Relaxed structures: Pnnm Bi2O2S(021) on P21/m Zn3Mo2O9(001)

2 cells of Bi2O2S(021) on 2 of Zn3Mo2O9(001), with [100] along [100]; the film is strained by +0.0% and −0.2% in the plane and +0.2% along its normal. The learned potential PET-MAD placed the film on the substrate, for up to three pairs of terminations. DFT then relaxed up to 6 Å on each side of the interface, with the rest of the substrate held and the rest of the film rigid, and the same atoms of each slab alone.

The interface (56 Bi, 24 Mo, 164 O, 28 S and 36 Zn atoms), relaxed in r2SCAN+rVV10:
308
Lattice="0 7.7214 0 -14.1818 0 0 0 0 57.6" pbc="T T F"
O -8.866 3.381 6.574
O -1.775 3.381 6.574
O -12.411 4.559 6.65
O -5.32 4.559 6.65
Zn -10.638 3.959 6.731
Zn -7.092 3.959 6.732
Zn -3.547 3.959 6.731
Zn -0.001 3.959 6.732
O -8.87 0.161 7.7
O -1.779 0.161 7.7
Zn -8.865 2.074 8.004
Zn -1.774 2.074 8.004
O -13.85 2.291 8.004
O -10.969 2.291 8.005
O -6.759 2.291 8.004
O -3.878 2.291 8.005
O -10.307 5.458 8.216
O -7.424 5.463 8.21
O -3.216 5.458 8.216
O -0.333 5.463 8.21
Zn -12.412 5.648 8.252
Zn -5.321 5.648 8.252
O -12.409 7.57 8.407
O -5.319 7.57 8.407
Mo -8.867 6.405 8.643
Mo -1.776 6.405 8.643
Mo -12.41 1.564 8.745
Mo -5.319 1.564 8.745
O -8.865 2.199 9.971
O -1.774 2.199 9.971
O -12.408 5.049 10.132
O -5.317 5.049 10.132
O -8.865 6.798 10.353
O -1.774 6.798 10.353
O -12.41 1.802 10.48
O -5.319 1.802 10.48
Mo -8.864 2.426 11.705
Mo -1.773 2.426 11.705
Mo -12.409 5.428 11.842
Mo -5.318 5.428 11.842
O -8.864 4.16 11.999
O -1.773 4.16 11.999
Zn -8.864 6.088 12.173
Zn -1.773 6.088 12.173
O -13.841 6.386 12.283
O -10.976 6.386 12.283
O -6.751 6.386 12.283
O -3.886 6.386 12.283
O -10.296 1.674 12.448
O -7.432 1.674 12.448
O -3.205 1.674 12.448
O -0.341 1.674 12.448
Zn -12.409 1.994 12.408
Zn -5.318 1.994 12.408
O -12.409 3.917 12.751
O -5.318 3.917 12.751
Zn -10.636 0.067 13.929
Zn -7.091 0.067 13.929
Zn -3.545 0.067 13.929
Zn 0 0.067 13.929
O -8.864 7.024 13.883
O -1.773 7.024 13.883
O -12.409 0.83 13.975
O -5.318 0.83 13.975
O -8.864 3.938 15.107
O -1.773 3.938 15.107
O -13.841 6.18 15.41
O -10.977 6.18 15.41
O -6.75 6.18 15.41
O -3.886 6.18 15.41
Zn -8.864 5.861 15.45
Zn -1.773 5.861 15.45
O -10.296 1.468 15.575
O -7.431 1.468 15.575
O -3.205 1.468 15.575
O -0.34 1.468 15.575
Zn -12.409 1.767 15.685
Zn -5.318 1.767 15.685
O -12.409 3.695 15.859
O -5.318 3.695 15.859
Mo -8.864 2.427 16.016
Mo -1.773 2.427 16.016
Mo -12.409 5.428 16.153
Mo -5.318 5.428 16.153
O -8.864 5.999 17.386
O -1.773 5.999 17.386
O -12.409 1.165 17.543
O -5.318 1.165 17.543
O -8.864 2.796 17.734
O -1.773 2.796 17.734
O -12.409 5.683 17.89
O -5.318 5.683 17.89
Mo -8.864 6.253 19.124
Mo -1.773 6.253 19.124
Mo -12.409 1.534 19.261
Mo -5.318 1.534 19.261
O -8.864 0.266 19.418
O -1.773 0.266 19.418
Zn -8.864 2.194 19.591
Zn -1.773 2.194 19.591
O -13.841 2.492 19.701
O -10.976 2.492 19.701
O -6.751 2.492 19.701
O -3.886 2.492 19.701
Zn -12.409 5.821 19.826
Zn -5.318 5.821 19.826
O -10.296 5.502 19.866
O -7.432 5.502 19.866
O -3.205 5.502 19.866
O -0.341 5.502 19.866
O -12.409 0.023 20.169
O -5.318 0.023 20.169
O -8.864 3.13 21.301
O -1.773 3.13 21.301
Zn -10.636 3.894 21.348
Zn -7.091 3.894 21.348
Zn -3.545 3.894 21.348
Zn 0 3.894 21.348
O -12.409 4.658 21.394
O -5.318 4.658 21.394
O -8.864 0.044 22.526
O -1.773 0.044 22.526
O -3.951 2.196 22.628
Zn -1.766 1.94 22.79
O -6.785 2.231 22.784
O -10.991 2.283 22.819
O -10.25 5.304 22.85
Zn -8.861 1.965 22.859
O -7.393 5.265 22.95
O -13.824 2.365 22.997
Zn -12.432 5.657 23.047
O -3.253 5.306 23.08
O -0.376 5.344 23.134
Zn -5.359 5.539 23.227
O -12.46 7.57 23.272
Mo -8.835 6.229 23.353
O -5.342 7.477 23.404
Mo -5.327 1.515 23.512
Mo -1.832 6.292 23.512
Mo -12.377 1.56 23.654
O -2.033 2.269 24.619
O -8.924 2.125 24.788
O -11.966 5.128 24.849
O -8.865 6.59 25.063
O -5.244 1.995 25.191
O -1.942 6.699 25.227
O -5.729 5.171 25.25
O -12.193 1.717 25.403
Mo -2.003 2.392 26.359
Mo -8.709 2.283 26.524
Mo -12.149 5.516 26.543
O -13.701 6.305 26.73
O -2.228 4.109 26.773
O -0.399 1.905 26.916
Zn -8.983 5.938 26.862
O -3.278 1.374 27.028
O -8.72 4.002 26.96
Mo -5.671 5.44 26.983
Zn -2.431 6.045 27.006
O -7.233 1.512 27.066
O -4.331 6.58 27.135
Zn -5.245 1.763 27.185
O -10.784 6.484 27.153
Zn -11.886 1.986 27.315
O -10.021 1.513 27.435
O -12.155 3.93 27.353
O -7.207 6.236 27.479
O -5.294 3.785 27.637
Bi -14.131 0.011 28.803
Bi -14.148 3.901 28.833
O -12.693 1.958 29.108
O -5.342 1.546 29.171
O -12.959 5.876 29.334
S -1.986 5.989 29.291
O -5.528 5.649 29.43
S -1.839 2.056 29.749
Bi -4.636 3.437 29.953
Bi -4.578 7.438 30.211
Bi -7.593 5.57 30.328
Bi -8.134 1.679 30.427
O -6.629 3.596 30.883
O -13.674 0.117 31
S -9.98 3.614 30.996
O -13.624 3.869 30.966
O -6.647 7.499 31.012
S -10.052 7.656 31.076
Bi -12.294 2.029 31.254
Bi -12.643 5.901 31.467
Bi -1.547 0.218 32.023
Bi -1.58 3.903 32.04
O -7.672 1.694 32.563
S -4.057 1.949 32.56
O -7.591 5.516 32.551
S -4.073 5.802 32.645
O -0.43 5.871 32.599
O -0.555 2.055 32.729
Bi -6.607 3.522 33.27
Bi -6.609 7.379 33.318
Bi -9.845 1.535 33.649
Bi -9.817 5.394 33.629
O -1.501 0.102 34.295
O -8.634 3.594 34.274
S -12.064 3.702 34.285
O -1.514 3.991 34.301
O -8.658 7.418 34.265
S -12.07 7.557 34.323
Bi -0.453 2.141 34.943
Bi -0.453 6.002 34.943
Bi -3.631 0.209 35.178
Bi -3.631 4.069 35.178
O -9.653 1.619 35.882
S -6.113 1.82 35.87
O -2.568 2.048 35.866
O -9.653 5.48 35.882
S -6.113 5.681 35.87
O -2.568 5.909 35.866
Bi -8.596 3.479 36.573
Bi -8.596 7.34 36.573
Bi -11.774 1.543 36.808
Bi -11.774 5.404 36.808
O -3.592 0.117 37.49
O -10.705 3.552 37.49
S -0.051 3.752 37.49
O -3.592 3.978 37.49
O -10.705 7.412 37.49
S -0.051 7.612 37.49
Bi -2.529 2.141 38.175
Bi -2.529 6.002 38.175
Bi -5.707 0.209 38.41
Bi -5.707 4.069 38.41
O -11.729 1.619 39.114
S -8.19 1.82 39.101
O -4.645 2.048 39.097
O -11.729 5.48 39.114
S -8.19 5.681 39.101
O -4.645 5.909 39.097
Bi -10.672 3.479 39.804
Bi -10.672 7.34 39.804
Bi -13.85 1.543 40.04
Bi -13.85 5.404 40.04
O -5.669 0.117 40.721
O -12.782 3.552 40.722
S -2.127 3.752 40.722
O -5.669 3.978 40.721
O -12.782 7.412 40.722
S -2.127 7.612 40.722
Bi -4.605 2.141 41.406
Bi -4.605 6.002 41.406
Bi -7.784 0.209 41.642
Bi -7.784 4.069 41.642
O -13.806 1.619 42.345
S -10.266 1.82 42.333
O -6.721 2.048 42.329
O -13.806 5.48 42.345
S -10.266 5.681 42.333
O -6.721 5.909 42.329
Bi -12.748 3.479 43.036
Bi -12.748 7.34 43.036
Bi -1.745 1.543 43.271
Bi -1.745 5.404 43.271
O -7.745 0.117 43.953
O -0.676 3.552 43.953
S -4.204 3.752 43.954
O -7.745 3.978 43.953
O -0.676 7.412 43.953
S -4.204 7.612 43.954
Bi -6.682 2.141 44.638
Bi -6.682 6.002 44.638
Bi -9.86 0.209 44.873
Bi -9.86 4.069 44.873
O -1.7 1.619 45.577
S -12.342 1.82 45.564
O -8.797 2.048 45.56
O -1.7 5.48 45.577
S -12.342 5.681 45.564
O -8.797 5.909 45.56
Bi -0.468 3.356 46.271
Bi -0.468 7.217 46.271
Bi -3.72 1.562 46.461
Bi -3.72 5.423 46.461
O -9.843 0.124 47.164
O -2.737 3.558 47.224
O -9.843 3.984 47.164
O -2.737 7.418 47.224
S -6.266 0.037 47.259
S -6.266 3.898 47.259
Bi -8.836 2.089 47.833
Bi -8.836 5.95 47.833
Bi -12.107 0.122 48.505
Bi -12.107 3.983 48.505
S -0.205 1.825 48.697
S -0.205 5.686 48.697
O -3.662 1.616 48.798
O -3.662 5.477 48.798
O -10.845 2.006 48.92
O -10.845 5.867 48.92
Bi -2.66 3.527 49.416
Bi -2.66 7.388 49.416
Bi -5.782 1.358 49.626
Bi -5.782 5.219 49.626
O -4.725 3.528 50.33
O -4.725 7.389 50.33
S -8.479 0.12 50.397
S -8.479 3.981 50.397
O -11.712 0.093 50.611
O -11.712 3.953 50.611
Bi -10.451 1.873 51.037
Bi -10.451 5.734 51.037

The strained slab of Pnnm Bi2O2S(021) alone (56 Bi, 56 O and 28 S atoms), relaxed in r2SCAN+rVV10:
140
Lattice="0 7.7214 0 -14.1818 0 0 0 0 35.84" pbc="T T F"
Bi -14.063 3.798 6.779
Bi -14.066 7.659 6.778
O -12.753 2.035 7.155
O -12.756 5.894 7.157
S -1.827 2.046 7.432
S -1.827 5.907 7.431
O -5.582 1.629 7.511
O -5.582 5.49 7.511
Bi -4.521 3.301 8.233
Bi -4.521 7.162 8.233
Bi -7.627 1.625 8.424
Bi -7.626 5.486 8.424
O -13.649 0.078 8.877
O -13.649 3.939 8.878
O -6.65 3.576 9.042
O -6.65 7.436 9.042
S -10.158 3.83 9.055
S -10.16 7.692 9.054
Bi -12.3 2.041 9.228
Bi -12.304 5.901 9.23
Bi -1.434 0.157 10.013
Bi -1.434 4.017 10.013
O -7.595 1.653 10.605
S -4.063 1.991 10.563
O -7.595 5.514 10.604
S -4.063 5.853 10.564
O -0.47 2.056 10.698
O -0.468 5.917 10.697
Bi -6.632 3.51 11.398
Bi -6.631 7.371 11.398
Bi -9.886 1.466 11.635
Bi -9.886 5.327 11.635
O -1.507 0.123 12.308
O -8.653 3.572 12.283
O -1.507 3.984 12.308
O -8.653 7.433 12.283
S -12.052 3.713 12.366
S -12.052 7.573 12.366
Bi -0.442 2.135 12.954
Bi -0.442 5.996 12.954
Bi -3.62 0.203 13.189
Bi -3.62 4.064 13.189
O -9.642 1.613 13.893
S -6.102 1.814 13.88
O -2.557 2.042 13.877
O -9.642 5.474 13.893
S -6.102 5.675 13.88
O -2.557 5.903 13.877
Bi -8.585 3.473 14.584
Bi -8.585 7.334 14.584
Bi -11.763 1.537 14.819
Bi -11.763 5.398 14.819
O -3.581 0.111 15.501
O -10.694 3.546 15.501
S -0.04 3.746 15.501
O -3.581 3.972 15.501
O -10.694 7.407 15.501
S -0.04 7.607 15.501
Bi -2.518 2.135 16.185
Bi -2.518 5.996 16.185
Bi -5.696 0.203 16.421
Bi -5.696 4.064 16.421
O -11.718 1.613 17.124
S -8.178 1.814 17.112
O -4.633 2.042 17.108
O -11.718 5.474 17.124
S -8.178 5.675 17.112
O -4.633 5.903 17.108
Bi -10.661 3.473 17.815
Bi -10.661 7.334 17.815
Bi -13.839 1.537 18.051
Bi -13.839 5.398 18.051
O -5.657 0.111 18.732
O -12.771 3.546 18.733
S -2.116 3.746 18.733
O -5.657 3.972 18.732
O -12.771 7.407 18.733
S -2.116 7.607 18.733
Bi -4.594 2.135 19.417
Bi -4.594 5.996 19.417
Bi -7.772 0.203 19.652
Bi -7.772 4.064 19.652
S -10.255 1.814 20.343
O -6.71 2.042 20.34
S -10.255 5.675 20.343
O -6.71 5.903 20.34
O -13.794 1.613 20.356
O -13.794 5.474 20.356
Bi -12.737 3.473 21.047
Bi -12.737 7.334 21.047
Bi -1.734 1.537 21.282
Bi -1.734 5.398 21.282
O -7.734 0.111 21.964
O -0.665 3.546 21.964
S -4.192 3.746 21.964
O -7.734 3.972 21.964
O -0.665 7.407 21.964
S -4.192 7.607 21.964
Bi -6.67 2.135 22.648
Bi -6.67 5.996 22.648
Bi -9.849 0.203 22.884
Bi -9.849 4.064 22.884
O -1.689 1.613 23.587
S -12.331 1.814 23.575
O -8.786 2.042 23.571
O -1.689 5.474 23.587
S -12.331 5.675 23.575
O -8.786 5.903 23.571
Bi -0.457 3.35 24.282
Bi -0.457 7.211 24.282
Bi -3.709 1.556 24.471
Bi -3.709 5.417 24.471
O -9.832 0.118 25.174
O -2.726 3.552 25.235
O -9.832 3.978 25.174
O -2.726 7.413 25.235
S -6.255 0.031 25.269
S -6.255 3.892 25.269
Bi -8.825 2.084 25.843
Bi -8.825 5.944 25.843
Bi -12.096 0.116 26.516
Bi -12.096 3.977 26.516
S -0.194 1.819 26.707
S -0.194 5.68 26.707
O -3.651 1.61 26.809
O -3.651 5.471 26.809
O -10.834 2.001 26.93
O -10.834 5.861 26.93
Bi -2.649 3.521 27.427
Bi -2.649 7.382 27.427
Bi -5.77 1.352 27.637
Bi -5.77 5.213 27.637
O -4.714 3.522 28.34
O -4.714 7.383 28.34
S -8.468 0.115 28.407
S -8.468 3.975 28.407
O -11.701 0.087 28.622
O -11.701 3.948 28.622
Bi -10.44 1.868 29.047
Bi -10.44 5.728 29.047

The interface (56 Bi, 24 Mo, 164 O, 28 S and 36 Zn atoms), relaxed in r2SCAN+rVV10:
308
Lattice="0 7.7214 0 -14.1818 0 0 0 0 60.48" pbc="T T F"
O -8.863 0.203 7.9
O -1.772 0.203 7.9
O -10.89 2.394 8.246
O -3.799 2.394 8.246
O -13.928 2.396 8.253
O -6.838 2.396 8.253
O -10.39 5.528 8.251
O -7.338 5.529 8.254
O -3.299 5.528 8.251
O -0.247 5.529 8.254
Zn -8.866 2.044 8.432
Zn -1.775 2.044 8.432
O -12.41 7.71 8.48
O -5.319 7.71 8.48
Zn -12.41 5.798 8.593
Zn -5.32 5.798 8.593
Mo -8.864 6.35 8.695
Mo -1.773 6.35 8.695
Mo -12.408 1.704 8.887
Mo -5.318 1.704 8.887
O -8.872 2.271 10.324
O -1.781 2.271 10.324
O -12.403 5.024 10.351
O -5.313 5.024 10.351
O -8.866 6.626 10.436
O -1.776 6.626 10.436
O -12.405 1.819 10.647
O -5.315 1.819 10.647
Mo -8.863 2.496 12.053
Mo -1.772 2.496 12.053
Mo -12.407 5.426 12.063
Mo -5.316 5.426 12.063
Zn -8.864 6.159 12.331
Zn -1.773 6.159 12.331
O -8.856 4.222 12.351
O -1.766 4.222 12.351
O -13.838 6.393 12.476
O -10.977 6.393 12.478
O -6.747 6.393 12.476
O -3.886 6.393 12.478
Zn -12.409 1.985 12.595
Zn -5.318 1.985 12.595
O -10.304 1.727 12.749
O -7.421 1.722 12.74
O -3.213 1.727 12.749
O -0.33 1.722 12.74
O -12.409 3.917 12.963
O -5.318 3.917 12.963
Zn -10.636 0.067 14.141
Zn -7.091 0.067 14.141
Zn -3.545 0.067 14.141
Zn 0 0.067 14.141
O -8.864 7.024 14.095
O -1.773 7.024 14.095
O -12.409 0.83 14.188
O -5.318 0.83 14.188
O -8.864 3.938 15.32
O -1.773 3.938 15.32
O -13.841 6.18 15.623
O -10.977 6.18 15.623
O -6.75 6.18 15.623
O -3.886 6.18 15.623
Zn -8.864 5.861 15.663
Zn -1.773 5.861 15.663
O -10.296 1.468 15.788
O -7.431 1.468 15.788
O -3.205 1.468 15.788
O -0.34 1.468 15.788
Zn -12.409 1.767 15.898
Zn -5.318 1.767 15.898
O -12.409 3.695 16.071
O -5.318 3.695 16.071
Mo -8.864 2.427 16.228
Mo -1.773 2.427 16.228
Mo -12.409 5.428 16.365
Mo -5.318 5.428 16.365
O -8.864 5.999 17.599
O -1.773 5.999 17.599
O -12.409 1.165 17.755
O -5.318 1.165 17.755
O -8.864 2.796 17.946
O -1.773 2.796 17.946
O -12.409 5.683 18.103
O -5.318 5.683 18.103
Mo -8.864 6.253 19.336
Mo -1.773 6.253 19.336
Mo -12.409 1.534 19.473
Mo -5.318 1.534 19.473
O -8.864 0.266 19.63
O -1.773 0.266 19.63
Zn -8.864 2.194 19.804
Zn -1.773 2.194 19.804
O -13.841 2.492 19.913
O -10.976 2.492 19.913
O -6.751 2.492 19.913
O -3.886 2.492 19.913
Zn -12.409 5.821 20.039
Zn -5.318 5.821 20.039
O -10.296 5.502 20.078
O -7.432 5.502 20.078
O -3.205 5.502 20.078
O -0.341 5.502 20.078
O -12.409 0.023 20.382
O -5.318 0.023 20.382
O -8.864 3.13 21.514
O -1.773 3.13 21.514
Zn -10.636 3.894 21.56
Zn -7.091 3.894 21.56
Zn -3.545 3.894 21.56
Zn 0 3.894 21.56
O -12.409 4.658 21.606
O -5.318 4.658 21.606
O -8.864 0.044 22.738
O -1.773 0.044 22.738
O -13.841 2.286 23.041
O -10.977 2.286 23.041
O -6.75 2.286 23.041
O -3.886 2.286 23.041
Zn -8.864 1.967 23.081
Zn -1.773 1.967 23.081
O -10.296 5.296 23.206
O -7.431 5.296 23.206
O -3.205 5.296 23.206
O -0.34 5.296 23.206
Zn -12.409 5.594 23.316
Zn -5.318 5.594 23.316
O -12.409 7.522 23.49
O -5.318 7.522 23.49
Mo -8.864 6.254 23.647
Mo -1.773 6.254 23.647
Mo -12.409 1.534 23.784
Mo -5.318 1.534 23.784
O -1.83 2.046 25.024
O -8.805 2.154 25.003
O -12.409 4.746 25.076
O -5.327 4.998 25.199
O -1.786 6.695 25.34
O -8.822 6.606 25.364
O -12.435 1.767 25.517
O -5.311 1.787 25.525
Mo -8.786 2.345 26.746
Mo -1.915 2.376 26.743
Mo -12.328 5.205 26.77
Mo -5.358 5.297 26.926
O -2.122 4.11 26.981
O -8.749 4.061 27.14
Zn -1.848 6.011 27.109
O -10.976 6.301 27.091
Zn -8.904 5.99 27.246
O -13.829 6.027 27.26
O -10.248 1.633 27.423
Zn -12.455 1.935 27.44
O -6.806 6.219 27.401
O -3.969 6.287 27.432
O -7.412 1.493 27.49
O -0.404 1.915 27.529
O -3.266 1.533 27.557
Zn -5.366 1.849 27.572
O -12.15 3.8 27.795
O -5.349 3.786 27.812
O -1.652 7.09 28.633
Zn -10.662 0.024 28.711
O -12.366 0.671 28.824
Zn -13.935 7.42 28.778
O -9.015 6.969 28.937
Zn -7.148 7.514 28.955
Zn -3.578 7.629 28.968
O -5.401 0.697 29.164
Bi -1.302 5.306 30.401
Bi -1.15 1.693 30.455
O -14.015 6.893 30.748
O -14.061 3.332 30.867
O -6.942 6.866 30.877
O -6.912 2.832 30.995
S -3.248 3.092 31.041
S -3.283 6.914 31.196
Bi -5.827 0.923 31.507
Bi -5.911 4.572 31.787
Bi -8.992 6.755 31.896
Bi -9.059 2.835 31.994
O -7.992 0.942 32.542
O -0.788 1.252 32.512
O -7.957 4.827 32.522
S -11.372 1.075 32.631
O -0.824 5.186 32.585
S -11.454 4.965 32.662
Bi -13.659 7.162 32.863
Bi -13.693 3.417 33.002
Bi -2.817 1.323 33.617
Bi -2.835 5.212 33.655
S -5.412 3.172 34.047
O -8.921 2.886 34.139
O -8.917 6.708 34.148
S -5.415 6.941 34.213
O -1.818 3.224 34.27
O -1.825 7.111 34.285
Bi -7.892 0.81 34.884
Bi -7.936 4.743 34.939
Bi -11.146 2.657 35.203
Bi -11.145 6.55 35.187
O -9.936 0.903 35.847
S -13.375 1.041 35.899
O -2.837 1.315 35.889
O -9.953 4.766 35.857
S -13.405 4.914 35.889
O -2.816 5.168 35.903
Bi -1.762 3.328 36.526
Bi -1.762 7.188 36.526
Bi -4.94 1.395 36.762
Bi -4.94 5.256 36.762
O -3.878 3.234 37.449
O -3.878 7.095 37.449
O -10.962 2.806 37.465
S -7.423 3.006 37.453
O -10.962 6.667 37.465
S -7.423 6.867 37.453
Bi -9.905 0.805 38.156
Bi -9.905 4.666 38.156
Bi -13.083 2.73 38.391
Bi -13.083 6.59 38.391
O -12.015 0.878 39.073
S -1.36 1.078 39.073
O -4.901 1.304 39.073
O -12.015 4.738 39.073
S -1.36 4.938 39.073
O -4.901 5.164 39.073
Bi -3.838 3.328 39.757
Bi -3.838 7.188 39.757
Bi -7.017 1.395 39.993
Bi -7.017 5.256 39.993
O -13.039 2.806 40.696
S -9.499 3.006 40.684
O -5.954 3.234 40.68
O -13.039 6.667 40.696
S -9.499 6.867 40.684
O -5.954 7.095 40.68
Bi -11.981 0.805 41.387
Bi -11.981 4.666 41.387
Bi -0.978 2.73 41.623
Bi -0.978 6.59 41.623
O -14.091 0.878 42.305
S -3.437 1.078 42.305
O -6.978 1.304 42.304
O -14.091 4.738 42.305
S -3.437 4.938 42.305
O -6.978 5.164 42.304
Bi -5.915 3.328 42.989
Bi -5.915 7.188 42.989
Bi -9.093 1.395 43.225
Bi -9.093 5.256 43.225
O -0.933 2.806 43.928
S -11.575 3.006 43.916
O -8.03 3.234 43.912
O -0.933 6.667 43.928
S -11.575 6.867 43.916
O -8.03 7.095 43.912
Bi -14.058 0.805 44.619
Bi -14.058 4.666 44.619
Bi -3.054 2.73 44.854
Bi -3.054 6.59 44.854
O -1.986 0.878 45.536
S -5.513 1.078 45.536
O -9.054 1.304 45.536
O -1.986 4.738 45.536
S -5.513 4.938 45.536
O -9.054 5.164 45.536
Bi -7.991 3.328 46.221
Bi -7.991 7.188 46.221
Bi -11.169 1.395 46.456
Bi -11.169 5.256 46.456
S -13.652 3.006 47.147
O -10.107 3.234 47.143
S -13.652 6.867 47.147
O -10.107 7.095 47.143
O -3.009 2.806 47.16
O -3.009 6.667 47.16
Bi -1.777 0.682 47.854
Bi -1.777 4.543 47.854
Bi -5.03 2.748 48.043
Bi -5.03 6.609 48.043
O -11.152 1.31 48.747
O -11.152 5.171 48.747
O -4.046 0.884 48.807
S -7.575 1.224 48.842
O -4.046 4.744 48.807
S -7.575 5.084 48.842
Bi -10.146 3.276 49.416
Bi -10.146 7.137 49.416
Bi -13.416 1.308 50.088
Bi -13.416 5.169 50.088
S -1.514 3.011 50.279
S -1.514 6.872 50.279
O -4.971 2.803 50.381
O -4.971 6.663 50.381
O -12.155 3.193 50.503
O -12.155 7.054 50.503
Bi -3.969 0.853 50.999
Bi -3.969 4.714 50.999
Bi -7.091 2.545 51.209
Bi -7.091 6.405 51.209
O -6.034 0.854 51.913
O -6.034 4.715 51.913
S -9.789 1.307 51.98
S -9.789 5.168 51.98
O -13.022 1.279 52.194
O -13.022 5.14 52.194
Bi -11.76 3.06 52.62
Bi -11.76 6.921 52.62
